Relaxed crystal structures

SbPO4 (P21/c), relaxed in vdW-DF-cx:
{"group": "P2_1/c", "cell": {"a": 6.528, "b": 6.825, "c": 9.423, "beta": 129.91}, "sites": [["Sb", "4e", 0.1675, 0.2456, 0.2379], ["P", "4e", 0.3877, 0.7476, 0.303], ["O", "4e", 0.201, 0.5795, 0.7547], ["O", "4e", 0.2445, 0.5652, 0.297], ["O", "4e", 0.3245, 0.2249, 0.506], ["O", "4e", 0.4389, 0.7333, 0.1629]]}

NaSbI4 (C2/m), relaxed in r2SCAN+rVV10:
{"group": "C2/m", "cell": {"a": 15.806, "b": 4.348, "c": 7.729, "beta": 119.14}, "sites": [["Na", "2a", 0, 0, 0], ["Sb", "2d", 0, 0.5, 0.5], ["I", "4i", 0.1317, 0, 0.7854], ["I", "4i", 0.3751, 0, 0.6929]]}

NaSbI4 (P2/c), relaxed in r2SCAN+rVV10:
{"group": "P2/c", "cell": {"a": 6.999, "b": 8.866, "c": 7.555, "beta": 89.26}, "sites": [["Sb", "2e", 0, 0.1364, 0.25], ["Na", "2e", 0, 0.6233, 0.25], ["I", "4g", 0.2549, 0.1211, 0.5732], ["I", "4g", 0.2547, 0.6372, 0.5912]]}

RbSbBrF3 (P-1), relaxed in r2SCAN+rVV10:
{"group": "P-1", "cell": {"a": 4.413, "b": 7.597, "c": 8.888, "alpha": 110.46, "beta": 100.55, "gamma": 104.21}, "sites": [["Rb", "2i", 0.0146, 0.1913, 0.3488], ["Sb", "2i", 0.3047, 0.66, 0.2082], ["Br", "2i", 0.4299, 0.2619, 0.0663], ["F", "2i", 0.2184, 0.2591, 0.696], ["F", "2i", 0.3018, 0.6193, 0.4166], ["F", "2i", 0.3973, 0.9483, 0.3224]]}
